Relaxed structures from a DFT study of these cases:
- solid V(NMe2)4; molecular crystal, 4 formula units per primitive cell
- gaseous V(NMe2)4; 4 formula units per primitive cell

They can include metastable forms, forms that only their symmetry keeps from distorting, and reference structures, such as a clean host or a free molecule. Many lattices were held, and may come from another functional.

The crystal (VC8H24N4, net moment 4 μB), relaxed in rev-vdW-DF2 with the lattice free:
{"group": "P-1", "cell": {"a": 8.215, "b": 11.99, "c": 13.643, "alpha": 75.81, "beta": 79.36, "gamma": 84.35}, "sites": [["C", "2i", 0.0621, 0.7665, 0.3089], ["C", "2i", 0.0702, 0.7588, 0.5697], ["C", "2i", 0.1164, 0.3859, 0.6786], ["C", "2i", 0.1193, 0.7793, 0.853], ["C", "2i", 0.1333, 0.6962, 0.0323], ["C", "2i", 0.154, 0.1039, 0.3926], ["C", "2i", 0.2188, 0.3681, 0.1829], ["C", "2i", 0.2423, 0.4728, 0.8812], ["C", "2i", 0.2444, 0.0653, 0.9132], ["C", "2i", 0.2742, 0.9988, 0.0906], ["C", "2i", 0.283, 0.4893, 0.4162], ["C", "2i", 0.329, 0.0132, 0.6214], ["C", "2i", 0.4511, 0.2358, 0.15], ["C", "2i", 0.457, 0.3316, 0.8415], ["C", "2i", 0.4896, 0.8406, 0.3782], ["C", "2i", 0.4898, 0.6463, 0.6153], ["H", "2i", 0.0109, 0.4484, 0.6934], ["H", "2i", 0.0265, 0.8144, 0.2346], ["H", "2i", 0.0329, 0.8138, 0.7986], ["H", "2i", 0.0592, 0.6606, 0.1075], ["H", "2i", 0.0636, 0.7118, 0.6512], ["H", "2i", 0.0724, 0.0301, 0.412], ["H", "2i", 0.0912, 0.3956, 0.1698], ["H", "2i", 0.0935, 0.8296, 0.3481], ["H", "2i", 0.117, 0.6974, 0.5215], ["H", "2i", 0.1228, 0.4875, 0.9297], ["H", "2i", 0.1315, 0.0161, 0.9254], ["H", "2i", 0.1533, 0.3429, 0.7536], ["H", "2i", 0.1578, 0.5013, 0.4594], ["H", "2i", 0.162, 0.9481, 0.1079], ["H", "2i", 0.1629, 0.825, 0.5547], ["H", "2i", 0.1638, 0.1412, 0.3089], ["H", "2i", 0.1759, 0.7122, 0.2906], ["H", "2i", 0.1927, 0.8509, 0.8559], ["H", "2i", 0.1969, 0.7711, 0.0387], ["H", "2i", 0.2072, 0.7156, 0.8213], ["H", "2i", 0.2134, 0.9978, 0.5981], ["H", "2i", 0.2184, 0.3415, 0.2668], ["H", "2i", 0.2208, 0.4349, 0.6307], ["H", "2i", 0.2274, 0.5076, 0.7998], ["H", "2i", 0.2317, 0.63, 0.0154], ["H", "2i", 0.2345, 0.1418, 0.85], ["H", "2i", 0.2757, 0.5161, 0.3332], ["H", "2i", 0.2783, 0.0695, 0.4081], ["H", "2i", 0.2864, 0.0255, 0.1605], ["H", "2i", 0.296, 0.4442, 0.1527], ["H", "2i", 0.3131, 0.9868, 0.7064], ["H", "2i", 0.3351, 0.5248, 0.8968], ["H", "2i", 0.352, 0.0093, 0.8878], ["H", "2i", 0.3646, 0.5497, 0.4316], ["H", "2i", 0.3751, 0.8879, 0.4071], ["H", "2i", 0.3827, 0.94, 0.0723], ["H", "2i", 0.3976, 0.593, 0.6006], ["H", "2i", 0.4295, 0.9553, 0.591], ["H", "2i", 0.4444, 0.7372, 0.5958], ["H", "2i", 0.4468, 0.6196, 0.1423], ["H", "2i", 0.4543, 0.3597, 0.7579], ["H", "2i", 0.4562, 0.1982, 0.2325], ["H", "2i", 0.4648, 0.6919, 0.8754], ["H", "2i", 0.4686, 0.7478, 0.4029], ["H", "2i", 0.4927, 0.6213, 0.6989], ["H", "2i", 0.4932, 0.1346, 0.7068], ["H", "2i", 0.4967, 0.2394, 0.8591], ["H", "2i", 0.4989, 0.8301, 0.8931], ["N", "2i", 0.0286, 0.7279, 0.9537], ["N", "2i", 0.0707, 0.3034, 0.6274], ["N", "2i", 0.0899, 0.1881, 0.4529], ["N", "2i", 0.2647, 0.0984, 0.0056], ["N", "2i", 0.2831, 0.2742, 0.1336], ["N", "2i", 0.295, 0.3514, 0.9006], ["N", "2i", 0.3481, 0.3709, 0.4447], ["N", "2i", 0.3678, 0.1336, 0.5834], ["V", "2i", 0.2028, 0.2489, 0.0212], ["V", "2i", 0.2195, 0.2492, 0.5251]]}

A free molecule (8 C, 24 H, 4 N and 1 V atoms, net moment 1 μB), relaxed in rev-vdW-DF2:
37
pbc="F F F"
H 1.833 0.406 2.246
H 2.801 1.658 1.411
H 3.429 -0.007 1.55
H 3.004 1.57 -1.049
H 2.178 0.255 -1.939
H 3.636 -0.097 -0.964
H -1.59 -0.941 -3.279
H -2.223 -1.956 -1.954
H -2.286 -0.173 -1.821
H -0.042 -3.095 -1.734
H 1.423 -2.11 -1.445
H 0.639 -2.105 -3.053
H 1.156 -1.993 1.806
H -0.343 -2.964 1.92
H 0.119 -1.878 3.259
H -2.109 -0.714 3.034
H -2.524 -1.824 1.699
H -2.553 -0.056 1.43
H -0.235 3.261 -1.377
H -0.704 1.76 -2.23
H -1.959 2.826 -1.53
H -1.048 1.911 1.954
H -2.166 2.916 0.984
H -0.437 3.35 1.084
N 1.857 0.226 0.145
N -0.363 -0.996 -1.548
N -0.617 -0.885 1.535
N -0.876 1.654 -0.132
C 2.505 0.588 1.394
C 2.703 0.502 -1.005
C -1.675 -1.016 -2.175
C 0.451 -2.127 -1.96
C 0.113 -1.979 2.154
C -2.014 -0.868 1.939
C -0.943 2.406 -1.373
C -1.141 2.493 1.025
V 0 0 0
